Relaxed structures from a DFT study of P on Al's site in YAl3N4 (Cm)

They can include metastable forms and reference structures, such as a clean host or a free molecule. Learned potentials proposed many of the starting structures, and made any amorphous part.

A periodic cell (Al26N36PY9, charge -2), relaxed in HSE06:
72
Lattice="0 -9.8123 0 9.1326 0 5.0285 -8.6343 -4.9061 5.0669" pbc="T T T"
Y -0.035 -9.812 0.036
N 0.156 -8.096 1.271
N 0.136 -4.907 1.291
N 0.155 -1.717 1.269
Al 1.87 -8.146 2.009
Al 1.847 -4.904 2.037
Al 1.868 -1.663 2.009
Al -3.76 -9.813 2.242
Al -1.426 -8.11 2.265
Al -1.426 -1.708 2.264
Al -1.336 -4.908 2.426
N -1.824 -9.815 2.813
N 4.634 -8.188 3.424
N -1.221 -6.564 3.419
N 4.713 -4.907 3.443
N -1.222 -3.253 3.419
N 4.633 -1.626 3.425
N 1.332 -8.184 3.841
N 1.324 -1.619 3.841
N 1.239 -4.902 3.916
N 7.171 -9.81 3.961
N 7.11 -6.591 4.018
N -4.581 -6.51 3.969
N -4.582 -3.297 3.968
N 7.109 -3.217 4.016
N -4.429 -9.811 4.165
Al 0.39 -6.575 4.425
Al 0.388 -3.232 4.427
Al -5.39 -11.419 4.534
Al -5.39 -8.203 4.535
Al 6.239 -8.173 4.474
Al -5.508 -4.905 4.481
Al 6.296 -4.904 4.497
Al 6.239 -1.637 4.474
P 0.885 -9.806 4.624
Y -2.268 -9.812 4.966
Y 3.168 -4.907 4.99
Y -2.679 -13.07 5.065
Y -2.676 -6.556 5.065
Y 3.208 -11.343 5.153
Y 3.211 -8.282 5.156
N -2.525 -11.412 6.39
N -2.526 -8.214 6.39
N 5.946 -8.026 6.385
N 3.309 -6.513 6.356
N -2.571 -4.906 6.402
N 3.309 -3.3 6.354
N 5.949 -1.787 6.384
N -5.783 -11.437 6.542
N -5.783 -8.183 6.543
N 0.108 -6.569 6.545
N -5.832 -4.905 6.477
N 6.009 -4.906 6.514
N 0.107 -3.24 6.546
N 3.604 -9.815 6.608
Al 5.025 -6.511 7.098
Al 5.025 -3.3 7.096
Al -0.869 -4.905 7.168
Al -0.888 -11.414 7.287
Al -0.888 -8.208 7.285
N 0.113 -9.811 7.42
Al -4.022 -11.43 7.506
Al -4.023 -8.197 7.507
Al 1.908 -6.541 7.536
Al -4.079 -4.908 7.506
Al 1.908 -3.276 7.535
Al 2.009 -9.815 7.632
N 1.983 -4.908 8.521
N 2.166 -11.501 8.551
N 2.167 -8.129 8.552
Y 0.504 -11.399 9.958
Y 0.504 -8.226 9.958

A periodic cell (Al26N36PY9, charge -3, net moment 1 μB), relaxed in HSE06:
72
Lattice="0 -9.8123 0 9.1326 0 5.0285 -8.6343 -4.9061 5.0669" pbc="T T T"
Y -0.036 -9.825 0.067
N 0.14 -8.092 1.287
N 0.103 -4.915 1.257
N 0.145 -1.739 1.281
Al 1.875 -8.116 2
Al 1.812 -4.916 2.015
Al 1.863 -1.769 2.045
Al -1.464 -8.109 2.253
Al -1.444 -1.728 2.255
Al -1.364 -4.916 2.405
N -1.84 -9.824 2.776
N 4.642 -8.196 3.388
N -1.287 -6.568 3.399
N 4.673 -4.92 3.436
N -1.272 -3.274 3.405
N 4.642 -1.643 3.4
N 1.434 -7.913 3.818
N 1.547 -2.121 3.796
N 1.157 -4.978 3.877
N 7.165 -9.821 3.982
N 7.091 -6.595 4.005
N -4.6 -6.51 3.956
N -4.6 -3.303 3.964
N 7.113 -3.243 3.984
N -4.419 -9.819 4.118
Al 0.331 -6.54 4.421
Al 0.378 -3.328 4.374
Al -5.399 -11.411 4.509
Al -5.403 -8.222 4.49
Al 6.232 -8.184 4.455
Al -5.527 -4.91 4.488
Al 6.266 -4.909 4.482
Al 6.23 -1.66 4.457
P 0.769 -9.219 4.811
Y -2.243 -9.807 4.944
Y 3.074 -4.836 4.939
Y 3.152 -11.344 5.086
Y -2.706 -6.575 5.069
Y -2.701 -3.273 5.06
Y 3.269 -8.212 5.17
N 3.297 -6.428 6.346
N -2.541 -11.412 6.366
N -5.776 -8.236 6.443
N -2.554 -8.237 6.384
N 5.903 -8.019 6.362
N -2.585 -4.92 6.398
N 3.301 -3.275 6.357
N 5.944 -1.802 6.366
N -5.786 -11.432 6.495
N -5.856 -4.917 6.489
N 6.001 -4.899 6.494
N 3.568 -9.809 6.575
N 0.075 -6.532 6.573
N 0.075 -3.275 6.584
Al 5.006 -6.474 7.088
Al 5.004 -3.299 7.082
Al 5.341 -9.831 7.242
Al -0.885 -8.222 7.229
Al -0.889 -4.908 7.187
Al -0.911 -11.457 7.269
N 0.085 -9.862 7.342
Al -4.041 -11.433 7.482
Al -4.06 -8.215 7.479
Al 1.884 -6.517 7.516
Al -4.1 -4.922 7.492
Al 1.895 -3.269 7.529
Al 1.982 -9.802 7.576
N 2.15 -11.481 8.539
N 2.141 -8.124 8.509
N 1.967 -4.898 8.537
Y 0.489 -11.417 9.941
Y 0.498 -8.218 9.942

A periodic cell (Al26N36PY9, charge -4), relaxed in HSE06:
72
Lattice="0 -9.8123 0 9.1326 0 5.0285 -8.6343 -4.9061 5.0669" pbc="T T T"
Y -0.037 -9.84 0.058
N 0.133 -8.089 1.238
N 0.104 -4.923 1.236
N 0.16 -1.761 1.279
Al 1.86 -8.149 1.99
Al 1.806 -4.934 2.011
Al 1.888 -1.826 2.016
Al -1.456 -8.112 2.235
Al -1.432 -1.734 2.247
Al -1.349 -4.937 2.402
N -1.813 -9.826 2.765
N 4.622 -8.188 3.395
N -1.292 -6.595 3.397
N 4.661 -4.911 3.435
N -1.262 -3.285 3.4
N 4.636 -1.626 3.401
N 1.685 -2.358 3.732
N 1.433 -8.005 3.78
N -4.583 -6.501 3.948
N 1.12 -5.067 3.879
N 7.144 -9.801 4.008
N 7.049 -6.599 4.022
N -4.585 -3.299 3.965
N 7.093 -3.224 3.989
N -4.394 -9.819 4.101
Al 0.382 -3.387 4.34
Al 0.339 -6.656 4.429
Al -5.388 -11.399 4.501
Al -5.385 -8.225 4.465
Al 6.202 -8.181 4.478
Al -5.517 -4.907 4.486
Al 6.258 -4.897 4.479
Al 6.217 -1.648 4.462
Y -2.198 -9.789 4.94
Y 3.038 -4.783 4.907
P 0.703 -9.176 5.033
Y -2.69 -13.056 5.06
Y 3.109 -11.322 5.069
Y -2.696 -6.558 5.077
Y 3.218 -8.185 5.178
N 3.291 -6.379 6.332
N -2.548 -11.387 6.371
N -5.752 -8.264 6.394
N -2.553 -8.222 6.388
N 5.899 -8.014 6.38
N -2.594 -4.888 6.402
N 3.311 -3.246 6.355
N 5.955 -1.799 6.376
N -5.787 -11.445 6.487
N -5.85 -4.942 6.474
N 6.008 -4.893 6.5
N 0.072 -13.065 6.618
N 3.587 -9.793 6.557
N 0.053 -6.465 6.663
Al 5 -6.461 7.08
Al 5.009 -3.292 7.079
Al 5.35 -9.826 7.236
Al -0.854 -8.202 7.205
Al -0.905 -4.877 7.216
Al -0.931 -11.444 7.292
Al -4.052 -11.429 7.486
N 0.06 -9.872 7.51
Al 1.97 -9.758 7.528
Al -4.063 -8.207 7.475
Al 1.873 -6.489 7.506
Al -4.111 -4.908 7.496
Al 1.91 -3.246 7.536
N 2.176 -11.453 8.524
N 2.158 -8.096 8.497
N 1.983 -4.872 8.544
Y 0.482 -11.406 9.887
Y 0.493 -8.232 9.903

A periodic cell (Al26N36PY9, charge +1, net moment 1 μB), relaxed in HSE06:
72
Lattice="0 -9.8123 0 9.1326 0 5.0285 -8.6343 -4.9061 5.0669" pbc="T T T"
N 0.164 -8.141 1.269
N 0.144 -4.907 1.336
N 0.164 -1.678 1.272
Al 1.884 -8.184 1.962
Al 1.885 -1.629 1.962
Al 1.848 -4.905 2.083
Al -1.334 -8.101 2.345
Al -1.335 -1.719 2.346
Al -1.334 -4.909 2.445
N -1.058 -9.815 3.253
N -1.207 -6.559 3.448
N -1.208 -3.26 3.45
N 4.656 -8.189 3.462
N 4.701 -4.908 3.461
N 4.657 -1.627 3.462
N 1.205 -11.256 3.864
N 1.204 -8.366 3.863
N -4.515 -9.811 4.025
N 7.138 -6.579 4.016
N -4.6 -6.53 3.973
N 1.276 -4.904 3.975
N -4.601 -3.278 3.974
N 7.139 -3.228 4.016
P 0.363 -9.812 4.129
Al -5.45 -11.445 4.52
Al -5.45 -8.178 4.52
Al 6.28 -8.193 4.49
Al 0.347 -6.528 4.51
Al -5.498 -4.905 4.454
Al 6.299 -4.904 4.5
Al 0.346 -3.283 4.511
Al 6.281 -1.616 4.49
Y 3.141 -11.416 5.048
Y -2.526 -9.813 5.032
Y 3.141 -8.21 5.048
Y -2.705 -13.078 5.079
Y -2.702 -6.547 5.077
Y 3.22 -4.907 5.061
N -2.566 -11.421 6.404
N 3.359 -9.814 6.41
N -2.567 -8.205 6.403
N 3.365 -6.572 6.361
N -2.563 -4.907 6.414
N 3.365 -3.241 6.362
N 6.029 -8.189 6.532
N 0.111 -6.566 6.521
N -5.805 -4.906 6.473
N 6.018 -4.905 6.53
N 0.112 -3.243 6.523
N 6.029 -1.624 6.531
N -5.798 -11.449 6.562
N -5.798 -8.175 6.56
N 0.082 -9.81 7.07
Al 5.062 -6.547 7.136
Al 5.061 -3.264 7.137
Al -0.895 -11.429 7.242
Al 5.06 -9.812 7.157
Al -0.896 -8.193 7.24
Al -0.86 -4.905 7.157
Al -4.034 -11.438 7.54
Al -4.035 -8.191 7.539
Al 1.921 -6.559 7.519
Al -4.046 -4.909 7.527
Al 1.921 -3.257 7.52
Al 1.909 -9.814 7.603
N 2.102 -11.471 8.537
N 2.103 -8.157 8.536
N 2.015 -4.908 8.465
N -1.445 -4.904 9.023
Y 0.502 -11.41 10.023
Y 0.504 -8.217 10.022
Y 0.502 -4.909 10.056

A periodic cell (Al26N36PY9, charge +2), relaxed in DD-RSH-CAM:
72
Lattice="0 -9.8123 0 9.1326 0 5.0285 -8.6343 -4.9061 5.0669" pbc="T T T"
N 0.167 -8.142 1.291
N 0.143 -4.89 1.294
N 0.166 -1.639 1.292
Al 1.836 -8.214 2.037
Al 1.836 -1.565 2.038
Al 1.817 -4.889 2.098
Al -1.279 -8.098 2.408
Al -1.32 -4.89 2.419
Al -1.28 -1.681 2.409
N -1.096 -9.795 3.397
N -1.187 -6.515 3.438
N 4.694 -4.89 3.423
N -1.185 -3.264 3.438
N 4.664 -8.159 3.482
N 4.664 -1.621 3.48
N 1.126 -11.202 3.999
N -4.72 -9.794 3.961
N 1.126 -8.386 4
N -4.608 -6.494 3.971
N 1.3 -4.889 3.98
N -4.608 -3.285 3.971
P 0.26 -9.795 4.389
Al 6.32 -8.147 4.414
Al 6.32 -4.888 4.389
Al 6.32 -1.63 4.414
Al 0.349 -6.505 4.51
Al -5.516 -4.89 4.458
Al 0.351 -3.274 4.511
Al -5.471 -11.543 4.626
Al -5.475 -8.048 4.625
Y 3.127 -11.391 5.049
Y -2.685 -9.801 5.027
Y -2.703 -6.476 5.035
Y -2.702 -3.302 5.035
Y 3.126 -8.206 5.051
Y 3.252 -4.886 5.062
N -0.263 -9.795 5.976
N -2.676 -11.455 6.341
N -2.677 -8.141 6.338
N 3.553 -9.798 6.351
N 3.374 -6.567 6.359
N -2.57 -4.891 6.425
N 3.376 -3.213 6.363
N 6.123 -8.141 6.513
N 0.1 -6.547 6.494
N -5.818 -4.889 6.523
N 6.034 -4.889 6.475
N 0.101 -3.231 6.496
N 6.123 -1.636 6.512
N -5.844 -11.465 6.601
N -5.843 -8.126 6.602
Al -0.945 -11.449 7.018
Al 5.247 -9.796 7.024
Al -0.946 -8.141 7.017
Al 5.079 -6.529 7.113
Al -0.867 -4.889 7.147
Al 5.081 -3.249 7.114
Al -4.073 -11.442 7.534
Al -4.072 -8.151 7.533
Al 1.928 -6.541 7.506
Al -4.038 -4.89 7.544
Al 1.927 -3.239 7.507
Al 2.723 -9.796 7.945
N 2.118 -11.451 8.543
N 2.116 -8.141 8.541
N 2.003 -4.89 8.464
N -1.415 -11.413 8.909
N -1.416 -8.173 8.908
N -1.433 -14.7 8.999
Y 0.506 -11.42 10.021
Y 0.506 -8.172 10.02
Y 0.491 -14.704 10.066

A periodic cell (Al26N36PY9), relaxed in DD-RSH-CAM:
72
Lattice="0 -9.8123 0 9.1326 0 5.0285 -8.6343 -4.9061 5.0669" pbc="T T T"
N 0.165 -8.098 1.216
N 0.168 -1.713 1.221
N 0.146 -4.906 1.305
Al 1.86 -8.171 1.96
Al 1.863 -1.641 1.961
Al 1.847 -4.905 2.059
Al -1.331 -8.107 2.297
Al -1.331 -1.71 2.299
Al -1.322 -4.909 2.428
N -1.084 -9.813 3.12
N -1.209 -6.564 3.426
N -1.209 -3.253 3.427
N 4.639 -8.201 3.455
N 4.694 -4.908 3.468
N 4.643 -1.618 3.455
N 1.199 -11.273 3.833
N 1.193 -8.35 3.831
N -4.496 -9.81 4.025
N 7.188 -9.81 3.966
N 7.071 -6.603 4.043
N -4.566 -6.521 3.979
N 1.263 -4.903 3.954
N -4.566 -3.288 3.979
N 7.075 -3.205 4.045
P 0.272 -9.813 4.156
Al -5.417 -11.454 4.54
Al -5.417 -8.169 4.54
Al 6.252 -8.206 4.502
Al 0.351 -6.556 4.475
Al -5.481 -4.905 4.461
Al 6.279 -4.905 4.514
Al 0.353 -3.252 4.475
Al 6.254 -1.603 4.502
Y 3.119 -11.414 5.039
Y -2.473 -9.813 4.992
Y 3.114 -8.213 5.04
Y -2.671 -13.073 5.084
Y -2.67 -6.556 5.084
Y 3.199 -4.907 5.051
N -2.552 -11.4 6.402
N 3.34 -9.814 6.412
N -2.551 -8.229 6.403
N 3.367 -6.57 6.352
N -2.565 -4.908 6.416
N 3.368 -3.244 6.352
N 0.112 -13.042 6.54
N 6.006 -8.188 6.524
N 0.112 -6.58 6.537
N -5.823 -4.905 6.461
N 6.015 -4.906 6.535
N 6.006 -1.624 6.524
N -5.778 -11.448 6.567
N -5.778 -8.176 6.564
Al 5.063 -6.548 7.133
Al 5.063 -3.263 7.132
Al 5.052 -9.812 7.157
Al -0.865 -4.905 7.168
Al -0.909 -11.395 7.292
Al -0.908 -8.229 7.293
Al -4.023 -11.435 7.543
N 0.097 -9.812 7.475
Al -4.023 -8.196 7.542
Al 1.944 -6.56 7.527
Al -4.066 -4.91 7.513
Al 1.943 -3.258 7.527
Al 1.944 -9.815 7.674
N 2.037 -4.909 8.465
N 2.168 -11.499 8.555
N 2.167 -8.132 8.555
Y 0.485 -11.378 9.944
Y 0.486 -8.243 9.948
Y 0.515 -4.907 10.06

A periodic cell (Al26N36PY9, charge -1, net moment 1 μB), relaxed in DD-RSH-CAM:
72
Lattice="0 -9.8123 0 9.1326 0 5.0285 -8.6343 -4.9061 5.0669" pbc="T T T"
N 0.152 -8.087 1.201
N 0.176 -1.702 1.195
N 0.146 -4.916 1.265
Al 1.854 -8.153 1.945
Al 1.839 -4.946 2.04
Al 1.863 -1.612 1.955
Al -1.371 -8.1 2.263
Al -1.302 -1.699 2.3
Al -1.287 -4.916 2.433
N -1.117 -9.784 3.089
N -1.261 -6.585 3.416
N -1.119 -3.251 3.418
N 4.623 -8.2 3.452
N 4.664 -4.912 3.483
N 4.625 -1.618 3.46
N 1.185 -11.116 3.777
N 1.173 -8.304 3.803
N 1.223 -5.075 3.88
N -4.487 -9.805 4.019
N 7.166 -9.82 3.979
N 7.042 -6.601 4.049
N -4.57 -6.521 3.975
N -4.505 -3.288 4.017
P 0.253 -9.748 4.117
N 7.058 -3.214 4.051
Al 0.329 -6.619 4.431
Al 0.505 -3.275 4.424
Al -5.39 -11.461 4.545
Al -5.422 -8.17 4.532
Al 6.229 -8.209 4.501
Al -5.461 -4.894 4.469
Al 6.251 -4.906 4.535
Al 6.235 -1.611 4.516
Y 3.059 -11.458 5.023
Y -2.458 -9.812 4.987
Y 3.091 -8.204 5.039
Y 3.105 -4.846 5.021
Y -2.685 -6.561 5.094
Y -2.583 -3.263 5.084
N 3.356 -6.538 6.332
N -2.555 -11.399 6.402
N 3.322 -9.817 6.4
N -2.569 -8.239 6.412
N -5.817 -4.89 6.448
N -2.571 -4.91 6.422
N 3.427 -3.247 6.411
N -5.764 -11.452 6.539
N -5.789 -8.178 6.548
N 5.97 -8.184 6.499
N 6.028 -1.626 6.536
N 0.1 -13.059 6.621
N 0.095 -6.597 6.558
N 6.046 -4.904 6.552
Al 5.036 -9.822 7.146
Al 5.048 -6.526 7.12
Al -0.872 -4.915 7.185
Al 5.094 -3.267 7.153
Al -0.92 -11.413 7.307
Al -0.921 -8.241 7.3
Al -4.029 -11.435 7.544
N 0.093 -9.83 7.495
Al -4.051 -8.199 7.549
Al 1.953 -6.553 7.526
Al -4.076 -4.906 7.515
Al 1.965 -3.259 7.534
Al 1.95 -9.822 7.671
N 2.165 -8.132 8.547
N 2.053 -4.908 8.482
N 2.188 -11.498 8.569
Y 0.473 -11.379 9.909
Y 0.48 -8.239 9.933
Y 0.507 -4.897 10.046

A periodic cell (Al26N36PY9, charge -2), relaxed in DD-RSH-CAM:
72
Lattice="0 -9.8123 0 9.1326 0 5.0285 -8.6343 -4.9061 5.0669" pbc="T T T"
Y -0.029 -9.811 0.023
N 0.15 -8.104 1.268
N 0.138 -4.907 1.29
N 0.15 -1.709 1.266
Al 1.865 -8.147 2.005
Al 1.846 -4.905 2.038
Al 1.863 -1.663 2.005
Al -3.767 -9.812 2.238
Al -1.431 -8.117 2.262
Al -1.43 -1.699 2.262
Al -1.331 -4.907 2.424
N -1.843 -9.813 2.817
N 4.641 -8.189 3.424
N -1.218 -6.565 3.416
N 4.709 -4.906 3.446
N -1.219 -3.25 3.416
N 4.641 -1.623 3.425
N 1.338 -8.191 3.835
N 1.332 -1.614 3.835
N 1.24 -4.902 3.915
N 7.173 -9.811 3.961
N 7.108 -6.588 4.018
N -4.576 -6.513 3.97
N -4.576 -3.296 3.97
N 7.107 -3.221 4.018
N -4.443 -9.811 4.165
Al 0.39 -6.578 4.412
Al 0.389 -3.23 4.413
Al -5.396 -11.424 4.533
Al -5.396 -8.2 4.534
Al 6.242 -8.171 4.472
Al -5.502 -4.905 4.48
Al 6.291 -4.904 4.498
Al 6.241 -1.64 4.473
P 0.888 -9.807 4.616
Y -2.296 -9.812 4.967
Y 3.166 -4.908 4.992
Y -2.673 -13.067 5.065
Y -2.672 -6.558 5.065
Y 3.214 -11.343 5.152
Y 3.217 -8.283 5.155
N -2.525 -11.413 6.393
N -2.526 -8.213 6.393
N 5.948 -8.025 6.382
N 3.312 -6.516 6.357
N -2.57 -4.907 6.399
N 3.313 -3.299 6.355
N 5.949 -1.787 6.382
N -5.784 -11.44 6.545
N -5.785 -8.183 6.545
N -5.833 -4.905 6.476
N 6.007 -4.906 6.517
N 0.107 -13.052 6.552
N 3.599 -9.815 6.609
N 0.107 -6.571 6.551
Al 5.027 -6.513 7.098
Al 5.027 -3.298 7.096
Al -0.872 -4.905 7.167
Al -0.891 -11.407 7.292
Al -0.891 -8.216 7.292
N 0.117 -9.811 7.44
Al -4.021 -11.431 7.51
Al -4.021 -8.194 7.51
Al 1.915 -6.539 7.537
Al -4.072 -4.907 7.506
Al 1.915 -3.276 7.536
Al 2.01 -9.814 7.641
N 1.996 -4.906 8.52
N 2.164 -11.503 8.556
N 2.165 -8.124 8.557
Y 0.5 -11.401 9.961
Y 0.5 -8.226 9.961

A periodic cell (Al26N36PY9, charge -3, net moment 1 μB), relaxed in DD-RSH-CAM:
72
Lattice="0 -9.8123 0 9.1326 0 5.0285 -8.6343 -4.9061 5.0669" pbc="T T T"
Y -0.029 -9.825 0.06
N 0.137 -8.1 1.289
N 0.107 -4.917 1.256
N 0.141 -1.736 1.279
Al 1.873 -8.117 1.996
Al 1.815 -4.919 2.015
Al 1.859 -1.775 2.043
Al -1.468 -8.116 2.252
Al -1.45 -1.721 2.25
Al -1.364 -4.916 2.398
N -1.86 -9.824 2.779
N 4.649 -8.193 3.388
N -1.288 -6.566 3.393
N 4.671 -4.917 3.44
N -1.272 -3.275 3.397
N 4.647 -1.638 3.4
N 1.442 -7.903 3.814
N 1.562 -2.142 3.788
N 1.161 -4.983 3.874
N 7.167 -9.822 3.986
N 7.09 -6.591 4.008
N -4.594 -6.511 3.957
N -4.592 -3.301 3.966
N 7.11 -3.244 3.99
N -4.43 -9.821 4.117
Al 0.38 -3.337 4.341
Al 0.331 -6.539 4.399
Al -5.402 -11.416 4.509
Al -5.407 -8.219 4.491
Al 6.235 -8.182 4.453
Al -5.521 -4.909 4.487
Al 6.262 -4.909 4.483
Al 6.229 -1.661 4.456
P 0.771 -9.207 4.786
Y -2.265 -9.806 4.945
Y 3.071 -4.838 4.94
Y 3.15 -11.347 5.083
Y -2.701 -6.574 5.069
Y -2.693 -3.268 5.061
Y 3.279 -8.212 5.17
N 3.299 -6.433 6.346
N -2.538 -11.41 6.369
N -5.776 -8.236 6.44
N -2.555 -8.233 6.386
N 5.903 -8.02 6.359
N -2.584 -4.917 6.396
N 3.301 -3.277 6.359
N 5.941 -1.803 6.365
N -5.786 -11.435 6.496
N -5.853 -4.916 6.49
N 5.996 -4.901 6.496
N 0.074 -13.086 6.606
N 3.56 -9.81 6.575
N 0.073 -6.533 6.586
Al 5.006 -6.478 7.087
Al 5.002 -3.298 7.081
Al 5.332 -9.832 7.241
Al -0.891 -8.226 7.238
Al -0.891 -4.907 7.19
Al -0.91 -11.451 7.276
N 0.089 -9.858 7.356
Al -4.036 -11.43 7.484
Al -4.058 -8.211 7.481
Al 1.891 -6.515 7.517
Al -4.094 -4.918 7.491
Al 1.899 -3.268 7.535
Al 1.983 -9.802 7.589
N 2.147 -11.483 8.549
N 2.14 -8.119 8.516
N 1.978 -4.897 8.539
Y 0.484 -11.42 9.945
Y 0.494 -8.222 9.943

A periodic cell (Al26N36PY9, charge -4), relaxed in DD-RSH-CAM:
72
Lattice="0 -9.8123 0 9.1326 0 5.0285 -8.6343 -4.9061 5.0669" pbc="T T T"
Y -0.029 -9.839 0.044
N 0.127 -8.1 1.24
N 0.105 -4.924 1.238
N 0.154 -1.755 1.278
Al 1.862 -8.146 1.979
Al 1.809 -4.939 2.004
Al 1.884 -1.835 2.014
Al -1.468 -8.122 2.23
Al -1.445 -1.724 2.238
Al -1.357 -4.939 2.391
N -1.843 -9.828 2.764
N 4.629 -8.186 3.394
N -1.29 -6.594 3.383
N 4.654 -4.91 3.438
N -1.264 -3.286 3.386
N 4.64 -1.622 3.402
N 1.697 -2.373 3.724
N 1.451 -7.986 3.764
N 1.12 -5.067 3.87
N 7.141 -9.8 4.018
N 7.047 -6.589 4.022
N -4.574 -6.503 3.954
N -4.573 -3.294 3.969
N 7.087 -3.226 3.993
N -4.403 -9.819 4.1
Al 0.384 -3.396 4.289
Al 0.344 -6.657 4.39
Al -5.389 -11.401 4.501
Al -5.385 -8.223 4.47
Al 6.204 -8.173 4.476
Al -5.503 -4.905 4.491
Al 6.25 -4.895 4.479
Al 6.214 -1.65 4.465
Y -2.216 -9.785 4.945
Y 3.034 -4.793 4.913
P 0.719 -9.159 4.986
Y -2.675 -13.057 5.064
Y 3.115 -11.336 5.068
Y -2.682 -6.556 5.077
Y 3.226 -8.179 5.18
N 3.293 -6.386 6.34
N -2.546 -11.386 6.372
N -5.754 -8.261 6.391
N -2.555 -8.217 6.393
N 5.893 -8.011 6.373
N -2.589 -4.888 6.403
N 3.307 -3.253 6.362
N 5.95 -1.803 6.374
N -5.786 -11.445 6.484
N -5.845 -4.939 6.474
N 6 -4.893 6.498
N 3.572 -9.798 6.556
N 0.071 -13.063 6.662
N 0.052 -6.466 6.699
Al 5.001 -6.462 7.083
Al 5.006 -3.292 7.079
Al 5.336 -9.826 7.235
Al -0.86 -8.204 7.217
Al -0.905 -4.876 7.229
Al -0.931 -11.433 7.298
Al -4.049 -11.429 7.488
N 0.068 -9.866 7.506
Al 1.97 -9.76 7.548
Al -4.064 -8.205 7.479
Al 1.878 -6.492 7.514
Al -4.103 -4.905 7.496
Al 1.914 -3.249 7.551
N 2.174 -11.458 8.538
N 2.16 -8.096 8.509
N 2.005 -4.876 8.552
Y 0.477 -11.41 9.894
Y 0.487 -8.234 9.905

A periodic cell (Al26N36PY9, charge +1, net moment 1 μB), relaxed in DD-RSH-CAM:
72
Lattice="0 -9.8123 0 9.1326 0 5.0285 -8.6343 -4.9061 5.0669" pbc="T T T"
N 0.162 -8.143 1.267
N 0.143 -4.907 1.335
N 0.162 -1.676 1.269
Al 1.88 -8.187 1.959
Al 1.881 -1.626 1.959
Al 1.844 -4.905 2.082
Al -1.329 -8.103 2.347
Al -1.33 -1.717 2.348
Al -1.331 -4.91 2.445
N -1.053 -9.816 3.26
N -1.205 -6.56 3.448
N -1.206 -3.26 3.45
N 4.661 -8.19 3.463
N 4.703 -4.908 3.461
N 4.661 -1.627 3.463
N 1.208 -11.25 3.86
N 1.207 -8.371 3.859
N -4.52 -9.811 4.023
N 7.138 -6.579 4.018
N -4.6 -6.531 3.972
N 1.276 -4.904 3.975
N -4.601 -3.278 3.972
N 7.139 -3.228 4.017
P 0.366 -9.811 4.124
Al -5.453 -11.446 4.515
Al -5.453 -8.176 4.515
Al 6.282 -8.192 4.488
Al 0.343 -6.527 4.508
Al -5.497 -4.905 4.451
Al 6.297 -4.904 4.498
Al 0.342 -3.284 4.509
Al 6.282 -1.617 4.488
Y 3.144 -11.415 5.046
Y -2.532 -9.813 5.034
Y 3.143 -8.211 5.046
Y -2.705 -13.077 5.077
Y -2.703 -6.549 5.076
Y 3.219 -4.907 5.061
N -2.566 -11.421 6.404
N 3.357 -9.814 6.409
N -2.567 -8.205 6.404
N 3.364 -6.573 6.359
N -2.565 -4.907 6.41
N 3.364 -3.241 6.36
N 6.031 -8.189 6.536
N 0.109 -6.566 6.524
N -5.806 -4.906 6.473
N 6.018 -4.905 6.533
N 0.11 -3.243 6.526
N 6.031 -1.623 6.536
N -5.8 -11.451 6.565
N -5.8 -8.172 6.563
N 0.078 -9.81 7.092
Al 5.059 -6.548 7.135
Al 5.059 -3.263 7.136
Al -0.9 -11.428 7.246
Al 5.057 -9.812 7.157
Al -0.9 -8.193 7.244
Al -0.867 -4.904 7.156
Al -4.032 -11.438 7.541
Al -4.032 -8.191 7.54
Al 1.927 -6.559 7.52
Al -4.041 -4.909 7.527
Al 1.926 -3.257 7.52
Al 1.911 -9.815 7.605
N 2.101 -11.472 8.537
N 2.102 -8.157 8.536
N 2.02 -4.908 8.465
N -1.445 -4.904 9.022
Y 0.501 -11.41 10.024
Y 0.503 -8.217 10.022
Y 0.503 -4.909 10.052

A periodic cell (Al26N36PY9, charge -1, atomic moments summing to 0.6 μB), relaxed in r2SCAN:
72
Lattice="0 -9.8123 0 9.1326 0 5.0285 -8.6343 -4.9061 5.0669" pbc="T T T"
N 0.177 -8.105 1.194
N 0.158 -1.733 1.215
N 0.149 -4.898 1.271
Al 1.864 -8.198 1.955
Al 1.844 -4.864 2.04
Al 1.861 -1.662 1.95
Al -1.307 -8.11 2.295
Al -1.377 -1.718 2.264
Al -1.289 -4.9 2.438
N -1.122 -9.838 3.074
N -1.112 -6.566 3.416
N -1.259 -3.23 3.415
N 4.623 -1.618 3.448
N 4.618 -8.197 3.457
N 4.664 -4.905 3.483
N 1.176 -11.325 3.807
N 1.176 -8.498 3.776
N 1.22 -4.733 3.875
N -4.485 -9.817 4.021
N 7.16 -9.801 3.979
N 7.053 -6.593 4.045
N -4.504 -6.519 4.019
N -4.576 -3.289 3.974
N 7.041 -3.21 4.048
P 0.251 -9.876 4.12
Al 0.515 -6.537 4.434
Al 0.332 -3.191 4.44
Al -5.416 -11.45 4.537
Al -5.381 -8.162 4.549
Al 6.23 -8.2 4.52
Al -5.463 -4.918 4.471
Al 6.251 -4.904 4.541
Al 6.227 -1.599 4.504
Y 3.09 -11.423 5.037
Y -2.449 -9.815 4.982
Y 3.054 -8.159 5.028
Y 3.104 -4.969 5.024
Y -2.689 -13.067 5.092
Y -2.575 -6.548 5.085
N 3.357 -3.277 6.34
N -2.572 -11.387 6.416
N 3.328 -9.806 6.402
N -2.558 -8.229 6.408
N 3.431 -6.564 6.424
N -5.819 -4.921 6.449
N -2.57 -4.902 6.434
N -5.79 -11.445 6.549
N -5.762 -8.174 6.534
N 6.027 -8.182 6.534
N 5.967 -1.627 6.497
N 0.098 -13.026 6.553
N 0.099 -6.565 6.613
N 6.049 -4.905 6.553
Al 5.041 -9.8 7.147
Al 5.05 -3.284 7.122
Al 5.1 -6.541 7.157
Al -0.867 -4.894 7.187
Al -0.92 -11.387 7.291
Al -0.919 -8.207 7.3
N 0.094 -9.795 7.465
Al -4.037 -8.195 7.544
Al 1.953 -6.559 7.531
Al -4.087 -4.911 7.515
Al 1.941 -3.263 7.525
Al -4.056 -11.43 7.551
Al 1.952 -9.806 7.664
N 2.171 -11.495 8.54
N 2.049 -4.909 8.479
N 2.197 -8.132 8.563
Y 0.482 -11.381 9.925
Y 0.475 -8.244 9.909
Y 0.503 -4.919 10.051
